Relaxed point defects in AgCuP4 (P21)

Each is one defect in a periodic cell, named by the atoms that it adds and removes. Nearby atoms may have rearranged, and its site needn't be the most stable one. Unless it was free, the lattice is the bulk crystal's, which may come from another functional.

One Cu vacancy (Ag12Cu11P48, charge -1), relaxed in r2SCAN:
71
Lattice="0 9.8695 0 8.9451 0 7.0298 9.0042 0 -7.1041" pbc="T T T"
Ag 9.423 2.282 -6.063
Ag 9.421 7.174 -6.081
Cu 7.093 2.674 -4.823
P 10.492 5.349 -4.762
Cu 7.1 7.608 -4.82
P 10.457 0.454 -4.719
P 9.085 8.779 -3.865
P 9.103 3.881 -3.833
P 5.875 1.4 -3.308
P 11.798 1.352 -3.277
P 5.864 6.327 -3.312
P 11.842 6.326 -3.318
Cu 13.883 0.218 -2.366
P 4.53 2.914 -2.403
P 10.49 2.888 -2.417
Cu 13.876 5.149 -2.372
P 4.524 7.839 -2.424
P 10.483 7.836 -2.428
Cu 7.896 0.215 -2.343
Cu 7.883 5.133 -2.304
P 14.938 1.903 -1.295
P 14.923 6.831 -1.284
P 2.972 1.872 -1.227
P 8.892 1.912 -1.217
P 2.959 6.833 -1.215
P 8.919 6.826 -1.234
Ag 5.575 4.732 -1.057
Ag 11.567 4.717 -1.11
Ag 5.59 9.604 -1.11
Ag 11.544 9.691 -1.148
P 13.802 3.624 -0.546
P 1.842 8.568 -0.471
P 7.8 8.562 -0.497
P 13.799 8.568 -0.546
P 1.896 3.626 -0.446
P 7.763 3.621 -0.437
P 4.224 1.106 0.377
P 10.128 1.148 0.417
P 16.131 1.158 0.389
P 10.151 6.087 0.41
P 16.119 6.093 0.397
P 4.159 6.093 0.455
Ag 12.358 2.273 0.961
Ag 6.373 7.184 1.017
Ag 12.366 7.214 0.961
P 14.998 4.357 1.126
P 15.002 9.297 1.125
Ag 6.175 2.428 1.21
P 3.129 4.313 1.226
P 9.026 4.372 1.182
P 3.055 9.322 1.193
P 8.99 9.314 1.17
Cu 10.055 2.667 2.238
Cu 10.07 7.648 2.225
P 7.403 0.494 2.332
P 13.423 0.459 2.296
P 13.415 5.382 2.296
Cu 4.059 7.613 2.281
P 7.514 5.448 2.387
P 12.068 3.872 3.205
P 6.099 8.815 3.23
P 12.073 8.81 3.185
P 6.193 3.95 3.253
P 8.836 1.407 3.76
P 8.909 6.393 3.782
Cu 10.852 0.209 4.701
P 7.546 2.947 4.689
Cu 10.867 5.142 4.738
P 7.505 7.875 4.669
Ag 8.568 9.678 6.003
Ag 8.604 4.735 6.061

One P vacancy (Ag12Cu12P47, charge +1), relaxed in r2SCAN:
71
Lattice="0 9.8695 0 8.9451 0 7.0298 9.0042 0 -7.1041" pbc="T T T"
Ag 9.364 2.076 -6.25
Ag 9.464 7.136 -5.919
Cu 6.818 2.483 -4.921
Cu 7.103 7.639 -4.838
P 10.461 0.511 -4.705
P 10.445 5.178 -4.45
P 9.143 8.829 -3.84
P 11.908 6.369 -3.355
P 5.815 1.343 -3.264
P 11.894 1.491 -3.315
P 5.867 6.421 -3.32
P 10.654 3.082 -2.513
Cu 13.881 0.207 -2.395
P 4.488 2.895 -2.396
P 4.496 7.849 -2.371
P 10.559 7.872 -2.426
Cu 7.917 0.272 -2.348
Cu 13.837 5.171 -2.331
Cu 7.468 5.488 -2.006
P 9.005 2.007 -1.398
P 14.903 1.904 -1.307
P 14.959 6.812 -1.271
P 2.922 1.89 -1.203
P 2.954 6.803 -1.168
P 8.978 6.89 -1.235
Ag 11.589 9.746 -1.141
Ag 5.606 9.628 -1.047
Ag 11.626 4.656 -0.863
Ag 5.433 4.468 -0.777
P 7.842 3.702 -0.594
P 13.78 8.521 -0.55
P 13.854 3.644 -0.488
P 7.865 8.632 -0.529
P 1.797 3.623 -0.422
P 1.815 8.52 -0.41
P 16.099 1.098 0.335
P 10.141 1.243 0.343
P 4.171 1.148 0.429
P 10.14 6.122 0.444
P 16.194 6.089 0.408
P 4.136 6.081 0.533
Ag 6.427 2.262 0.915
Ag 12.387 7.127 0.937
Ag 6.422 7.242 0.949
Ag 12.374 2.259 0.971
P 9.006 4.382 1.138
P 14.97 9.266 1.11
P 9.06 9.364 1.13
P 15.08 4.373 1.183
P 3.034 9.325 1.22
P 2.966 4.357 1.286
Cu 4.155 2.665 2.246
Cu 10.065 2.699 2.213
Cu 10.08 7.656 2.228
P 13.389 0.408 2.317
P 7.463 0.488 2.315
P 7.435 5.41 2.322
P 13.447 5.377 2.329
Cu 4.149 7.68 2.276
P 6.068 3.911 3.235
P 12.057 3.887 3.22
P 6.126 8.832 3.219
P 12.027 8.774 3.224
P 8.843 1.426 3.745
P 8.859 6.345 3.74
P 7.476 2.934 4.633
P 7.519 7.851 4.644
Cu 10.858 0.208 4.72
Cu 10.845 5.144 4.754
Ag 8.583 9.652 5.949
Ag 8.547 4.704 5.993

One P vacancy (Ag12Cu12P47, charge -1), loosely relaxed in r2SCAN:
71
Lattice="0 9.8695 0 8.9451 0 7.0298 9.0042 0 -7.1041" pbc="T T T"
Ag 9.467 2.208 -6.132
Ag 9.436 7.21 -6.07
Cu 7.157 2.671 -4.868
P 10.583 0.416 -4.795
P 10.452 5.325 -4.758
Cu 7.149 7.611 -4.807
P 9.087 3.825 -3.861
P 9.086 8.854 -3.826
P 5.905 1.433 -3.358
P 11.879 1.425 -3.319
P 11.795 6.28 -3.297
P 5.874 6.389 -3.299
P 4.552 2.983 -2.508
Cu 13.867 0.209 -2.371
P 10.459 2.88 -2.404
Cu 13.83 5.139 -2.387
P 4.532 7.908 -2.359
P 10.465 7.853 -2.424
Cu 7.718 0.209 -2.277
Cu 7.907 5.135 -2.344
P 3.235 1.828 -1.266
P 14.935 1.882 -1.274
P 14.936 6.813 -1.281
P 8.867 1.864 -1.233
P 8.898 6.833 -1.243
P 2.931 6.857 -1.207
Ag 11.544 4.7 -1.087
Ag 5.589 4.768 -1.143
Ag 11.562 9.645 -1.08
Ag 5.284 0.116 -0.875
P 1.982 3.452 -0.523
P 7.752 3.605 -0.486
P 13.808 3.621 -0.533
P 7.714 8.553 -0.5
P 13.818 8.559 -0.548
P 1.912 8.606 -0.388
P 10.105 1.13 0.415
P 16.154 1.128 0.374
P 4.162 6.056 0.426
P 10.115 6.08 0.414
P 16.161 6.076 0.379
Ag 12.35 2.277 0.974
Ag 6.329 7.206 1.046
Ag 12.329 7.273 0.978
Ag 6.214 2.274 1.066
P 15.014 4.368 1.131
P 15.02 9.278 1.13
P 3.069 4.315 1.161
P 8.99 4.344 1.159
P 3.208 9.338 1.246
P 8.95 9.283 1.152
Cu 10.036 2.658 2.233
Cu 10.018 7.601 2.246
P 7.365 0.453 2.319
P 13.437 0.451 2.292
P 7.445 5.405 2.345
P 13.44 5.459 2.256
Cu 3.964 7.487 2.259
Cu 4.108 3.032 2.67
P 12.098 3.939 3.122
P 6.087 8.788 3.232
P 12.08 8.821 3.21
P 6.148 3.87 3.26
P 8.82 1.392 3.741
P 8.849 6.319 3.781
Cu 10.907 0.268 4.727
P 7.529 2.905 4.692
Cu 10.9 5.123 4.729
P 7.507 7.85 4.663
Ag 8.643 4.682 6.048
Ag 8.63 9.624 6.009

One P vacancy (Ag12Cu12P47, charge -3), relaxed in r2SCAN:
71
Lattice="0 9.8695 0 8.9451 0 7.0298 9.0042 0 -7.1041" pbc="T T T"
Ag 9.462 2.348 -6.124
Ag 9.609 6.825 -6.021
Cu 7.253 7.63 -4.858
Cu 7.202 2.704 -4.798
P 10.854 5.021 -4.814
P 10.399 0.455 -4.75
P 9.115 3.955 -3.798
P 9.108 8.778 -3.827
P 5.907 1.435 -3.312
P 11.79 1.417 -3.314
P 11.864 6.323 -3.33
P 5.954 6.381 -3.324
P 4.504 2.906 -2.39
P 10.45 2.922 -2.391
P 10.523 7.817 -2.408
P 4.581 7.876 -2.404
Cu 7.886 0.208 -2.307
Cu 13.836 0.221 -2.31
Cu 7.792 5.168 -2.31
Cu 13.796 5.249 -2.326
P 2.824 1.903 -1.319
P 14.863 1.927 -1.261
P 8.927 1.886 -1.204
P 3.078 6.812 -1.154
P 8.915 6.829 -1.236
P 14.969 6.838 -1.249
Ag 11.542 4.721 -1.064
Ag 11.539 9.646 -1.067
Ag 5.565 9.724 -1.01
Ag 5.511 4.652 -0.919
P 7.784 3.629 -0.491
P 1.937 3.664 -0.485
P 13.795 3.678 -0.5
P 7.831 8.587 -0.487
P 13.818 8.551 -0.512
P 1.828 8.476 -0.437
P 4.027 1.225 0.413
P 16.159 1.183 0.36
P 10.106 6.075 0.436
P 16.225 6.08 0.377
P 10.14 1.155 0.47
P 4.125 6.035 0.551
Ag 6.261 7.22 0.774
Ag 6.271 2.234 0.923
Ag 12.347 7.218 1.003
Ag 12.357 2.352 1.063
P 15.065 4.376 1.136
P 15.062 9.307 1.116
P 8.952 4.367 1.196
P 3.017 9.312 1.212
P 8.994 9.316 1.208
Cu 9.989 7.59 2.242
P 7.366 0.481 2.335
P 13.48 0.469 2.289
Cu 4.028 2.676 2.305
Cu 10.007 2.684 2.263
P 13.493 5.421 2.309
P 7.349 5.461 2.301
Cu 4.118 7.662 2.291
P 12.164 8.777 3.148
P 12.111 3.946 3.215
P 5.922 3.968 3.193
P 6.048 8.847 3.268
P 8.704 1.489 3.763
P 8.785 6.328 3.759
P 7.334 3 4.594
Cu 10.884 5.205 4.734
P 7.503 7.889 4.655
Cu 11.031 0.026 4.755
Ag 8.625 9.781 5.878
Ag 8.616 4.575 5.987

One P vacancy (Ag12Cu12P47, charge -2, atomic moments summing to 0.5 μB), loosely relaxed in r2SCAN:
71
Lattice="0 9.8695 0 8.9451 0 7.0298 9.0042 0 -7.1041" pbc="T T T"
Ag 9.473 2.214 -6.136
Ag 9.432 7.232 -6.058
Cu 7.154 2.67 -4.875
P 10.608 0.432 -4.816
P 10.46 5.324 -4.767
Cu 7.144 7.634 -4.775
P 9.09 3.831 -3.867
P 9.06 8.875 -3.811
P 5.898 1.442 -3.374
P 11.89 1.429 -3.324
P 11.796 6.266 -3.303
P 5.886 6.377 -3.29
P 4.529 2.959 -2.5
Cu 13.862 0.21 -2.375
P 10.456 2.874 -2.41
Cu 13.853 5.125 -2.395
P 4.565 7.921 -2.358
P 10.452 7.874 -2.43
Cu 7.599 0.217 -2.255
Cu 7.928 5.137 -2.334
P 3.184 1.827 -1.258
P 8.839 1.86 -1.251
P 14.956 1.88 -1.288
P 14.937 6.811 -1.286
P 2.962 6.857 -1.219
P 8.914 6.851 -1.241
Ag 5.594 4.737 -1.149
Ag 11.564 4.681 -1.09
Ag 11.56 9.648 -1.074
Ag 5.212 0.116 -0.613
P 1.955 3.491 -0.555
P 13.818 8.564 -0.552
P 7.766 3.62 -0.485
P 13.827 3.619 -0.546
P 7.654 8.551 -0.526
P 1.932 8.594 -0.393
P 10.078 1.12 0.395
P 16.166 1.126 0.368
P 4.168 6.032 0.418
P 10.146 6.088 0.405
P 16.154 6.093 0.389
Ag 12.343 2.268 0.939
Ag 6.323 7.186 1.049
Ag 12.346 7.277 1
Ag 6.228 2.274 1.051
P 3.065 4.297 1.148
P 9.019 4.354 1.149
P 15.025 4.366 1.128
P 8.913 9.275 1.133
P 15.02 9.282 1.128
P 3.247 9.332 1.226
Cu 10.039 2.648 2.215
Cu 10.011 7.62 2.232
P 7.366 0.461 2.33
P 13.435 0.461 2.278
P 7.472 5.402 2.345
P 13.441 5.44 2.266
Cu 3.95 7.47 2.259
Cu 4.092 3.048 2.691
P 12.083 3.924 3.117
P 6.079 8.78 3.229
P 12.103 8.829 3.209
P 6.169 3.877 3.256
P 8.862 1.369 3.736
P 8.859 6.339 3.775
Cu 10.905 0.244 4.719
P 7.561 2.9 4.674
Cu 10.896 5.141 4.722
P 7.507 7.857 4.664
Ag 8.632 4.709 6.045
Ag 8.64 9.583 6.041

One interstitial Cu atom (Ag12Cu13P48, charge +1), loosely relaxed in r2SCAN:
73
Lattice="0 9.8695 0 8.9451 0 7.0298 9.0042 0 -7.1041" pbc="T T T"
Ag 9.4 2.301 -6.065
Ag 9.398 7.235 -6.068
Cu 7.097 2.668 -4.769
P 10.444 5.387 -4.755
Cu 7.082 7.604 -4.798
P 10.461 0.475 -4.747
P 9.11 8.825 -3.867
P 9.118 3.867 -3.846
P 5.864 1.4 -3.277
P 11.868 1.408 -3.325
P 5.865 6.34 -3.282
P 11.817 6.328 -3.315
Cu 7.887 0.214 -2.354
P 4.523 2.924 -2.391
P 10.52 2.914 -2.418
Cu 7.889 5.145 -2.353
P 4.513 7.86 -2.4
P 10.498 7.869 -2.439
Cu 13.815 0.29 -2.311
Cu 13.916 5.041 -2.246
P 8.936 1.885 -1.256
P 2.926 6.832 -1.25
P 8.936 6.829 -1.269
P 2.948 1.89 -1.231
P 14.929 1.894 -1.226
P 14.93 6.848 -1.221
Ag 5.598 4.735 -1.062
Ag 11.571 4.719 -1.084
Ag 11.546 9.631 -1.059
Ag 5.592 9.663 -1.07
P 1.834 3.627 -0.492
P 7.826 3.632 -0.519
P 13.813 3.611 -0.473
P 1.824 8.57 -0.496
P 7.81 8.558 -0.518
P 13.789 8.584 -0.514
P 10.132 1.143 0.419
P 4.163 1.15 0.434
P 16.129 1.155 0.438
P 4.12 6.088 0.421
P 10.15 6.099 0.402
P 16.145 6.068 0.429
Ag 6.384 7.062 0.82
Ag 6.382 2.264 0.966
Ag 12.342 2.277 1.002
Ag 12.361 7.21 0.986
P 9.059 4.355 1.126
P 3.029 4.354 1.183
P 15.012 4.362 1.189
P 3.021 9.31 1.172
P 9.01 9.281 1.16
P 14.998 9.294 1.16
Cu 10.039 2.669 2.25
Cu 3.967 7.593 2.193
Cu 10.049 7.606 2.238
P 7.45 0.471 2.318
P 13.418 0.465 2.317
Cu 4.07 2.668 2.251
P 13.419 5.401 2.322
P 7.488 5.36 2.364
P 6.104 3.847 3.243
P 12.073 3.88 3.207
P 12.069 8.815 3.193
P 6.07 8.935 3.331
Cu 5.82 6.662 3.395
P 8.84 1.395 3.764
P 8.888 6.333 3.772
Cu 10.847 0.212 4.697
P 7.499 2.899 4.685
Cu 10.831 5.146 4.698
P 7.549 7.882 4.723
Ag 8.553 4.707 6.027
Ag 8.585 9.734 6.041

One interstitial Cu atom (Ag12Cu13P48, charge -1), loosely relaxed in r2SCAN:
73
Lattice="0 9.8695 0 8.9451 0 7.0298 9.0042 0 -7.1041" pbc="T T T"
Ag 9.372 2.153 -6.203
Ag 9.401 7.036 -6.22
Cu 7.134 7.599 -4.855
P 10.362 0.373 -4.781
Cu 7.132 2.676 -4.843
P 10.413 5.343 -4.76
P 8.982 8.784 -3.873
P 9.046 3.872 -3.832
P 11.704 1.263 -3.318
P 5.902 1.405 -3.322
P 5.944 6.299 -3.313
P 11.768 6.348 -3.322
P 10.486 2.914 -2.463
P 10.417 7.859 -2.471
Cu 13.924 0.191 -2.356
Cu 7.878 0.302 -2.363
P 4.525 2.873 -2.399
P 4.611 7.789 -2.392
Cu 7.853 5.161 -2.285
Cu 13.741 5.252 -2.338
P 14.917 1.964 -1.376
P 2.918 1.826 -1.275
P 14.988 6.842 -1.35
P 8.941 1.954 -1.224
P 3.067 6.74 -1.181
P 8.9 6.867 -1.234
Ag 11.533 4.717 -1.07
Ag 5.603 9.643 -1.083
Ag 11.572 9.626 -1.144
Ag 5.603 4.565 -0.987
P 1.779 3.577 -0.551
P 13.843 8.555 -0.589
P 13.775 3.659 -0.534
P 1.835 8.436 -0.515
P 7.87 8.672 -0.528
P 7.882 3.691 -0.417
P 16.077 1.203 0.326
P 4.109 1.059 0.394
P 10.214 1.191 0.38
P 16.101 6.084 0.377
P 10.19 6.207 0.387
P 4.224 5.901 0.542
Ag 12.454 7.134 0.889
Ag 12.436 2.231 0.959
Ag 6.406 7.534 1.038
Ag 6.288 2.431 1.056
P 14.993 4.343 1.125
P 15.058 9.298 1.077
P 2.94 4.229 1.179
P 9.173 4.445 1.189
P 2.986 9.213 1.162
P 9.063 9.401 1.157
Cu 3.826 2.407 2.194
Cu 10.185 2.69 2.225
Cu 10.21 7.793 2.184
P 13.48 0.415 2.289
P 7.461 0.581 2.297
P 13.446 5.372 2.326
Cu 5.658 5.519 2.347
Cu 4.043 7.547 2.269
P 7.819 5.201 2.696
P 12.087 3.884 3.234
P 12.176 8.752 3.175
P 6.214 8.877 3.24
P 5.364 3.56 3.348
P 8.748 1.655 3.704
P 9.149 6.539 3.752
P 7.298 3.258 4.373
Cu 10.995 0.039 4.722
P 7.641 7.917 4.665
Cu 10.842 5.158 4.766
Ag 8.59 0.073 5.796
Ag 8.51 4.602 6.099

One interstitial Cu atom (Ag12Cu13P48, charge -3), loosely relaxed in r2SCAN:
73
Lattice="0 9.8695 0 8.9451 0 7.0298 9.0042 0 -7.1041" pbc="T T T"
Ag 9.365 7.225 -6.176
Ag 9.481 2.352 -5.954
Cu 9.979 9.791 -5.116
Cu 7.017 7.412 -4.862
Cu 7.092 2.678 -4.806
P 10.335 5.41 -4.79
P 10.816 1.515 -3.755
P 8.769 4.118 -3.8
P 8.617 8.63 -3.822
P 5.781 6.226 -3.358
P 11.669 6.401 -3.354
P 5.831 1.382 -3.341
P 12.871 1.689 -3.22
P 4.45 2.856 -2.455
P 10.188 3.095 -2.499
P 10.256 7.929 -2.545
Cu 13.965 5.037 -2.361
P 4.518 7.772 -2.447
Cu 14.047 0.022 -2.35
Cu 7.716 0.278 -2.334
Cu 7.629 5.324 -2.233
Ag 11.496 9.821 -1.45
P 15.079 1.74 -1.26
P 8.756 1.996 -1.276
Ag 11.548 4.832 -1.262
P 14.95 6.744 -1.315
P 2.983 6.76 -1.262
P 2.935 1.836 -1.227
P 8.869 6.859 -1.205
Ag 5.455 4.531 -0.973
Ag 5.522 9.564 -1.028
P 13.741 3.43 -0.696
P 13.811 8.488 -0.598
P 1.872 3.606 -0.48
P 1.954 8.537 -0.5
P 7.727 3.721 -0.43
P 7.761 8.57 -0.437
P 10.094 1.19 0.271
P 4.164 1.174 0.431
P 16.05 5.938 0.387
P 4.165 6.074 0.445
P 10.138 6.115 0.396
P 16.233 1.089 0.505
Ag 12.368 1.997 0.745
Ag 6.493 1.986 0.823
Ag 12.409 7.056 0.824
P 14.872 4.219 1.054
Ag 6.381 7.184 1.127
P 15.011 9.194 1.116
P 9.082 9.31 1.117
P 3.03 4.369 1.212
P 9.057 4.368 1.158
P 3.01 9.325 1.213
Cu 10.159 2.662 2.145
Cu 4.433 2.865 2.076
Cu 10.201 7.676 2.21
P 13.415 0.382 2.262
P 13.323 5.268 2.275
Cu 3.994 7.573 2.26
P 7.548 0.406 2.378
P 7.573 5.398 2.397
P 11.957 3.808 3.194
P 6.199 3.89 3.204
P 12.049 8.803 3.214
P 6.278 8.707 3.255
P 8.964 1.399 3.723
P 9.025 6.356 3.744
P 7.571 2.862 4.637
Cu 10.782 0.192 4.73
Cu 10.78 5.127 4.731
P 7.626 7.769 4.703
Ag 8.555 4.552 6.15
Ag 8.614 9.509 6.206

One interstitial Cu atom (Ag12Cu13P48, charge -2, atomic moments summing to 0.6 μB), loosely relaxed in r2SCAN:
73
Lattice="0 9.8695 0 8.9451 0 7.0298 9.0042 0 -7.1041" pbc="T T T"
Ag 9.379 7.34 -6.152
Ag 9.378 2.358 -6.112
Cu 10.152 0.033 -4.873
Cu 7.087 2.671 -4.806
P 10.321 5.452 -4.82
Cu 7.07 7.415 -4.837
P 11.006 1.867 -4.011
P 8.758 4.143 -3.84
P 8.683 8.681 -3.813
P 5.797 6.234 -3.357
P 11.676 6.409 -3.371
P 5.861 1.366 -3.326
P 12.768 1.612 -2.85
P 4.489 2.861 -2.457
P 10.21 3.173 -2.536
P 4.514 7.775 -2.471
P 10.289 7.934 -2.523
Cu 13.962 5.023 -2.367
Cu 7.737 0.259 -2.32
Cu 14.105 9.838 -2.336
Cu 7.648 5.319 -2.246
P 8.836 1.937 -1.315
Ag 11.563 4.89 -1.259
P 14.955 6.719 -1.306
P 2.967 6.769 -1.296
P 15.088 1.724 -1.236
P 2.962 1.85 -1.235
P 8.872 6.856 -1.205
Ag 11.611 9.614 -1.237
Ag 5.532 9.541 -1.059
Ag 5.476 4.573 -0.984
P 13.714 3.401 -0.699
P 1.931 8.547 -0.559
P 13.858 8.456 -0.555
P 1.872 3.614 -0.507
P 7.754 3.654 -0.484
P 7.76 8.566 -0.444
P 10.134 1.155 0.286
P 4.183 1.118 0.402
P 16.091 5.935 0.387
P 4.134 6.084 0.419
P 10.122 6.092 0.399
P 16.235 1.056 0.497
Ag 12.371 2.091 0.89
Ag 12.375 7.116 0.89
Ag 6.384 2.216 1.022
P 14.894 4.221 1.036
P 9.044 4.334 1.133
Ag 6.36 7.143 1.067
P 15.044 9.175 1.149
P 9.048 9.311 1.13
P 3 4.393 1.197
P 2.983 9.309 1.16
Cu 10.11 2.636 2.175
Cu 4.086 2.696 2.224
Cu 3.989 7.593 2.241
Cu 10.111 7.616 2.206
P 13.445 0.378 2.269
P 13.361 5.279 2.251
P 7.492 0.417 2.357
P 7.52 5.349 2.359
P 6.172 3.823 3.207
P 12.011 3.798 3.162
P 6.232 8.672 3.205
P 12.063 8.787 3.169
P 8.924 1.365 3.724
P 8.952 6.291 3.742
P 7.56 2.836 4.648
Cu 10.823 0.205 4.675
Cu 10.815 5.111 4.673
P 7.584 7.752 4.66
Ag 8.568 4.61 6.052
Ag 8.593 9.53 6.084

One interstitial Ag atom (Ag13Cu12P48, charge +1), loosely relaxed in r2SCAN:
73
Lattice="0 9.8695 0 8.9451 0 7.0298 9.0042 0 -7.1041" pbc="T T T"
Ag 9.34 2.289 -6.125
Ag 9.382 7.175 -6.095
P 10.326 0.438 -4.781
Cu 7.055 2.587 -4.799
Cu 7.08 7.516 -4.795
P 10.397 5.355 -4.737
P 9.014 3.849 -3.871
P 9.057 8.745 -3.859
P 5.82 1.333 -3.302
P 11.702 1.367 -3.343
P 5.823 6.269 -3.306
P 11.717 6.187 -3.204
Cu 7.851 0.171 -2.362
P 4.49 2.878 -2.447
P 10.407 2.923 -2.441
Cu 7.832 5.136 -2.361
Cu 13.862 5.067 -2.361
P 4.499 7.794 -2.42
P 10.461 7.813 -2.406
Cu 14.127 9.854 -2.193
P 8.881 1.848 -1.26
P 14.913 1.842 -1.25
P 2.903 1.885 -1.291
P 14.936 6.723 -1.256
P 2.935 6.765 -1.25
P 8.876 6.795 -1.245
Ag 11.614 9.696 -1.216
Ag 5.567 4.641 -1.113
Ag 11.542 4.66 -1.07
Ag 5.563 9.593 -1.109
P 1.804 3.601 -0.511
P 7.749 3.561 -0.488
P 13.769 3.563 -0.532
P 13.798 8.434 -0.493
P 1.802 8.497 -0.526
P 7.787 8.539 -0.498
P 4.131 1.111 0.339
P 10.149 1.119 0.371
P 16.098 1.085 0.419
P 4.168 5.998 0.376
P 10.091 6.032 0.408
P 16.116 5.983 0.422
Ag 12.351 2.192 0.959
Ag 6.39 7.117 0.969
Ag 12.31 7.123 0.963
Ag 6.339 2.194 1.07
P 9.065 9.252 1.126
P 2.942 9.356 1.126
P 2.983 4.347 1.165
P 8.987 4.3 1.151
P 14.963 4.269 1.151
P 14.995 9.208 1.165
Cu 10.066 2.646 2.218
Cu 10.032 7.547 2.239
P 7.537 0.41 2.348
P 13.395 0.38 2.291
Cu 4.014 2.757 2.3
P 7.432 5.335 2.344
P 13.388 5.336 2.281
Ag 4.084 7.627 2.444
Cu 4.7 0.497 2.629
P 6.092 3.824 3.238
P 12.036 3.838 3.174
P 6.291 8.726 3.249
P 12.043 8.748 3.186
P 8.879 1.395 3.762
P 8.872 6.243 3.758
Cu 10.826 0.157 4.695
P 7.478 2.867 4.67
Cu 10.802 5.109 4.685
P 7.58 7.729 4.748
Ag 8.528 4.641 6.03
Ag 8.54 9.661 6.005

One interstitial Ag atom (Ag13Cu12P48, charge -1), loosely relaxed in r2SCAN:
73
Lattice="0 9.8695 0 8.9451 0 7.0298 9.0042 0 -7.1041" pbc="T T T"
Ag 9.369 2.106 -6.302
Ag 9.423 7.282 -5.943
P 10.339 5.262 -4.898
P 10.448 0.508 -4.764
Cu 7.165 2.591 -4.834
Cu 7.059 7.603 -4.787
P 8.996 3.856 -3.919
P 9.114 8.877 -3.843
P 5.867 1.335 -3.364
P 11.843 1.498 -3.367
P 5.86 6.308 -3.297
P 4.522 2.84 -2.497
P 10.447 3.005 -2.47
P 12.348 7.124 -2.457
Cu 13.823 0.23 -2.409
Cu 7.892 5.215 -2.375
P 4.493 7.8 -2.419
Cu 7.827 0.226 -2.332
Cu 14.148 5 -2.194
P 10.439 8.118 -2.237
P 2.968 1.779 -1.363
P 8.904 1.931 -1.264
P 14.903 1.854 -1.28
Ag 11.618 4.845 -1.266
P 2.897 6.78 -1.271
Ag 5.598 4.597 -1.211
P 14.992 6.808 -1.227
P 8.908 6.893 -1.235
Ag 5.543 9.603 -1.092
Ag 11.58 0.154 -1.038
P 1.72 3.462 -0.757
P 13.613 8.415 -0.663
P 13.821 3.577 -0.484
P 7.787 3.666 -0.536
P 1.846 8.51 -0.442
P 7.717 8.563 -0.434
P 4.113 5.834 0.247
P 16.073 1.074 0.397
P 4.156 1.161 0.374
P 10.137 6.09 0.386
P 16.197 6.073 0.435
P 10.042 1.27 0.471
Ag 12.341 2.214 0.963
Ag 6.366 2.252 0.972
P 2.791 4.208 0.959
P 8.974 4.407 1.139
Ag 12.357 7.171 1.071
P 14.959 9.215 1.079
P 15.078 4.316 1.156
Ag 6.099 7.296 1.158
P 3.057 9.338 1.188
P 9.013 9.316 1.154
Cu 4.024 2.745 2.161
Cu 10.021 7.605 2.222
P 13.426 0.393 2.257
Cu 10.041 2.769 2.251
P 13.461 5.347 2.271
P 7.374 5.424 2.298
P 7.511 0.514 2.359
Ag 3.88 5.685 2.809
Cu 4.113 8.29 2.809
P 12.082 3.862 3.133
P 6.086 3.832 3.178
P 12.077 8.752 3.16
P 6.233 8.894 3.29
P 8.81 6.329 3.717
P 8.9 1.431 3.779
P 7.47 2.885 4.646
Cu 10.779 5.132 4.599
Cu 10.857 0.069 4.689
P 7.553 7.847 4.708
Ag 8.49 4.751 5.921
Ag 8.595 9.67 6.024

One interstitial Ag atom (Ag13Cu12P48, charge -3), relaxed in r2SCAN:
73
Lattice="0 9.8695 0 8.9451 0 7.0298 9.0042 0 -7.1041" pbc="T T T"
Ag 9.325 2.004 -6.461
Ag 9.458 7.339 -5.979
P 9.985 5.136 -4.95
Cu 7.155 2.587 -4.871
Cu 7.097 7.649 -4.826
P 10.35 0.461 -4.741
Ag 12.433 5.279 -4.334
P 9.073 8.814 -3.81
P 8.696 3.894 -3.739
P 5.887 1.354 -3.38
P 11.659 1.488 -3.304
P 5.926 6.385 -3.309
P 12.415 7.049 -2.666
P 4.568 2.882 -2.463
P 10.306 3.053 -2.461
Cu 13.962 0.197 -2.377
P 4.558 7.891 -2.44
Cu 7.844 0.269 -2.326
Cu 14.087 5.052 -2.323
P 10.501 8.01 -2.289
Cu 7.685 5.25 -2.21
P 2.974 1.848 -1.35
P 14.914 1.909 -1.332
Ag 11.619 4.817 -1.294
P 15.004 6.796 -1.295
Ag 11.573 0.126 -1.155
P 8.879 1.96 -1.197
P 3.082 6.855 -1.151
P 8.946 6.856 -1.229
Ag 5.59 9.645 -1.017
Ag 5.436 4.562 -0.867
P 1.906 3.659 -0.783
P 13.638 8.426 -0.724
P 13.831 3.636 -0.544
P 1.891 8.562 -0.459
P 7.866 8.623 -0.485
P 7.742 3.675 -0.435
P 16.042 1.09 0.345
P 4.138 1.185 0.412
P 10.167 6.066 0.393
P 16.222 6.086 0.37
P 10.126 1.286 0.46
P 4.255 6.193 0.501
Ag 12.387 2.275 0.944
Ag 12.396 7.153 1.003
Ag 6.346 7.382 0.975
P 14.937 9.221 1.03
Ag 6.327 2.251 1.05
P 15.096 4.34 1.106
P 9.101 9.347 1.148
P 8.998 4.4 1.196
P 3.023 9.368 1.229
P 2.174 3.56 1.342
P 13.42 0.424 2.246
Cu 10.091 7.612 2.21
P 7.558 0.509 2.349
Cu 4.002 2.638 2.29
Cu 10.11 2.771 2.283
P 13.518 5.386 2.282
P 7.427 5.458 2.329
Cu 4.171 7.871 2.393
P 6.127 3.845 3.161
P 12.138 3.928 3.161
P 12.092 8.779 3.157
P 6.218 8.887 3.22
P 8.873 6.369 3.74
P 8.944 1.425 3.789
P 7.532 2.919 4.62
Cu 10.941 5.312 4.63
Cu 10.88 0.119 4.701
P 7.55 7.87 4.655
Ag 8.597 4.745 5.889
Ag 8.593 9.613 6.02
